Relaxed structures: Fm-3m Au(111) on Pnma SrTa2O6(100)

12 cells of Au(111) on 2 of SrTa2O6(100), with [10-1] along [001]; the film is strained by +0.9% and −3.5% in the plane and +1.8% along its normal. The learned potential PET-MAD placed the film on the substrate, for up to three pairs of terminations. DFT then relaxed up to 6 Å on each side of the interface, with the rest of the substrate held and the rest of the film rigid, and the same atoms of each slab alone.

The interface (Au60O96Sr16Ta32), relaxed in r2SCAN+rVV10:
204
Lattice="5.6083 0 0 0 15.2439 0 0 0 48" pbc="T T F"
O 3.246 0.171 7.126
O 3.256 3.652 7.129
O 3.246 7.793 7.126
O 3.256 11.274 7.129
Sr 4.843 1.908 7.519
Sr 4.843 9.53 7.519
O 1.987 5.719 8.573
O 1.987 13.341 8.573
Ta 2.438 3.85 8.718
Ta 2.435 7.589 8.717
Ta 2.438 11.472 8.718
Ta 2.435 15.211 8.717
O 0.524 0.361 9.098
O 2.75 1.909 9.083
O 0.526 3.454 9.098
O 0.524 7.983 9.098
O 2.75 9.531 9.083
O 0.526 11.076 9.098
O 3.594 4.256 10.191
O 3.592 7.184 10.191
O 3.594 11.878 10.191
O 3.592 14.806 10.191
O 0.252 5.718 10.849
O 0.252 13.34 10.849
Ta 5.375 0.01 10.855
Ta 5.375 3.795 10.856
Ta 5.375 7.631 10.855
Ta 5.375 11.416 10.856
O 4.867 1.907 11.026
O 4.867 9.529 11.026
Sr 2.585 5.718 12.056
Sr 2.585 13.34 12.056
O 1.221 0.266 12.154
O 1.223 3.549 12.153
O 1.221 7.888 12.154
O 1.223 11.17 12.153
O 4.384 4.075 12.691
O 4.384 7.357 12.691
O 4.384 11.697 12.691
O 4.384 14.98 12.691
Sr 3.018 1.905 12.861
Sr 3.018 9.527 12.861
O 0.789 5.716 13.855
O 0.789 13.338 13.855
O 5.426 1.905 14.042
Ta 0.212 3.841 13.994
Ta 0.212 7.592 13.994
O 5.426 9.527 14.042
Ta 0.212 11.463 13.994
Ta 0.212 15.214 13.994
O 2.023 0.383 14.767
O 2.023 3.428 14.767
O 2.023 8.005 14.767
O 2.023 11.05 14.767
O 4.827 4.194 15.587
O 4.827 7.239 15.587
O 4.827 11.816 15.587
O 4.827 14.861 15.587
O 2.621 5.716 16.311
O 2.621 13.338 16.311
Ta 3.016 0.03 16.36
Ta 3.016 3.781 16.36
Ta 3.016 7.652 16.36
Ta 3.016 11.403 16.36
O 3.594 1.905 16.499
O 3.594 9.527 16.499
Sr 0.214 5.716 17.493
Sr 0.214 13.338 17.493
O 1.58 0.264 17.662
O 1.58 3.547 17.662
O 1.58 7.886 17.662
O 1.58 11.169 17.662
O 4.028 4.075 18.193
O 4.028 7.357 18.193
O 4.028 11.697 18.193
O 4.028 14.98 18.193
Sr 5.394 1.905 18.363
Sr 5.394 9.527 18.363
O 2.015 5.716 19.357
O 2.015 13.338 19.357
O 2.987 1.905 19.544
Ta 2.592 3.841 19.496
Ta 2.592 7.592 19.496
O 2.987 9.527 19.544
Ta 2.592 11.463 19.496
Ta 2.592 15.214 19.496
O 0.781 0.383 20.269
O 0.781 3.428 20.269
O 0.781 8.005 20.269
O 0.781 11.05 20.269
O 3.586 4.194 21.089
O 3.586 7.239 21.089
O 3.586 11.816 21.089
O 3.586 14.861 21.089
O 0.183 5.716 21.814
O 0.183 13.338 21.814
Ta 5.396 0.03 21.862
Ta 5.396 3.781 21.862
Ta 5.396 7.652 21.862
Ta 5.396 11.403 21.862
O 4.819 1.905 22.001
O 4.819 9.527 22.001
Sr 2.59 5.716 22.995
Sr 2.59 13.338 22.995
O 1.224 0.264 23.165
O 1.224 3.547 23.165
O 1.224 7.886 23.165
O 1.224 11.169 23.165
O 4.379 4.086 23.7
O 4.379 7.348 23.701
O 4.385 11.709 23.714
O 4.385 14.968 23.714
Sr 3.01 1.915 23.805
Sr 3.01 9.518 23.806
O 0.791 5.717 24.889
O 0.796 13.338 24.898
O 5.422 1.903 25.008
Ta 0.181 3.842 25.015
Ta 0.181 7.59 25.015
O 5.423 9.53 25.008
Ta 0.201 11.453 25.01
Ta 0.201 15.224 25.01
O 2.061 0.406 25.715
O 2.055 3.445 25.71
O 2.054 7.989 25.713
O 2.061 11.028 25.716
O 4.892 4.142 26.631
O 4.893 7.292 26.632
O 4.961 11.744 26.68
O 4.96 14.934 26.68
Ta 3.039 0.108 27.278
Ta 2.959 3.704 27.322
Ta 2.96 7.729 27.323
Ta 3.04 11.326 27.279
O 2.93 13.339 27.295
O 2.939 5.716 27.496
O 3.65 1.923 27.563
O 3.65 9.511 27.563
Sr 0.396 5.717 28.28
Sr 0.498 13.339 28.296
O 1.851 0.12 28.65
O 1.633 3.619 28.551
O 1.64 7.812 28.558
O 1.854 11.315 28.651
Au 2.245 0.628 31.002
Au 5.034 0.642 31.001
Au 0.865 3.166 30.979
Au 3.696 3.191 30.982
Au 0.873 8.254 30.992
Au 3.701 8.257 30.994
Au 2.253 10.788 30.995
Au 5.041 10.815 30.989
Au 3.682 13.337 31.023
Au 2.261 5.706 31.146
Au 5.028 5.723 31.17
Au 0.841 13.343 31.295
Au 2.266 2.296 33.4
Au 5.068 2.305 33.447
Au 0.842 9.921 33.415
Au 3.633 9.915 33.431
Au 0.852 4.826 33.499
Au 3.648 4.823 33.532
Au 2.254 7.401 33.473
Au 5.063 7.406 33.497
Au 2.266 12.447 33.507
Au 5.04 12.435 33.544
Au 3.645 15.005 33.46
Au 0.847 15.055 33.517
Au 0.845 1.447 35.869
Au 3.65 1.447 35.869
Au 2.248 3.988 35.869
Au 5.052 3.988 35.869
Au 0.845 6.529 35.869
Au 3.65 6.529 35.869
Au 2.248 9.069 35.869
Au 5.052 9.069 35.869
Au 0.845 11.61 35.869
Au 3.65 11.61 35.869
Au 2.248 14.15 35.869
Au 5.052 14.15 35.869
Au 2.248 0.589 38.287
Au 5.053 0.589 38.287
Au 0.846 3.13 38.287
Au 3.65 3.13 38.287
Au 2.248 5.671 38.287
Au 5.053 5.671 38.287
Au 0.846 8.211 38.287
Au 3.65 8.211 38.287
Au 2.248 10.752 38.287
Au 5.053 10.752 38.287
Au 0.846 13.293 38.287
Au 3.65 13.293 38.287
Au 2.25 2.277 40.769
Au 5.054 2.277 40.769
Au 0.848 4.817 40.769
Au 3.652 4.817 40.769
Au 2.25 7.358 40.769
Au 5.054 7.358 40.769
Au 0.848 9.899 40.769
Au 3.652 9.899 40.769
Au 2.25 12.439 40.769
Au 5.054 12.439 40.769
Au 0.848 14.98 40.769
Au 3.652 14.98 40.769

The strained slab of Fm-3m Au(111) alone (Au60), relaxed in r2SCAN+rVV10:
60
Lattice="5.6083 0 0 0 15.2439 0 0 0 23.04" pbc="T T F"
Au 2.212 0.637 6.71
Au 5.016 0.637 6.71
Au 0.81 3.178 6.709
Au 3.614 3.178 6.709
Au 2.212 5.719 6.709
Au 5.016 5.718 6.709
Au 0.81 8.259 6.709
Au 3.614 8.259 6.708
Au 2.212 10.8 6.709
Au 5.016 10.799 6.709
Au 0.809 13.34 6.709
Au 3.614 13.34 6.709
Au 2.211 2.288 9.137
Au 5.015 2.288 9.137
Au 0.809 4.829 9.137
Au 3.613 4.828 9.137
Au 2.211 7.369 9.137
Au 5.015 7.369 9.137
Au 0.81 9.909 9.137
Au 3.614 9.909 9.137
Au 2.212 12.45 9.137
Au 5.016 12.45 9.137
Au 0.809 14.991 9.137
Au 3.613 14.991 9.137
Au 0.81 1.422 11.524
Au 3.614 1.422 11.524
Au 2.212 3.962 11.524
Au 5.016 3.962 11.524
Au 0.81 6.503 11.524
Au 3.614 6.503 11.524
Au 2.212 9.044 11.524
Au 5.016 9.044 11.524
Au 0.81 11.584 11.524
Au 3.614 11.584 11.524
Au 2.212 14.125 11.524
Au 5.016 14.125 11.524
Au 2.213 0.564 13.942
Au 5.017 0.564 13.942
Au 0.811 3.105 13.942
Au 3.615 3.105 13.942
Au 2.213 5.645 13.942
Au 5.017 5.645 13.942
Au 0.811 8.186 13.942
Au 3.615 8.186 13.942
Au 2.213 10.727 13.942
Au 5.017 10.727 13.942
Au 0.811 13.267 13.942
Au 3.615 13.267 13.942
Au 2.214 2.251 16.424
Au 5.018 2.251 16.424
Au 0.812 4.792 16.424
Au 3.616 4.792 16.424
Au 2.214 7.333 16.424
Au 5.018 7.333 16.424
Au 0.812 9.873 16.424
Au 3.616 9.873 16.424
Au 2.214 12.414 16.424
Au 5.018 12.414 16.424
Au 0.812 14.955 16.424
Au 3.616 14.955 16.424
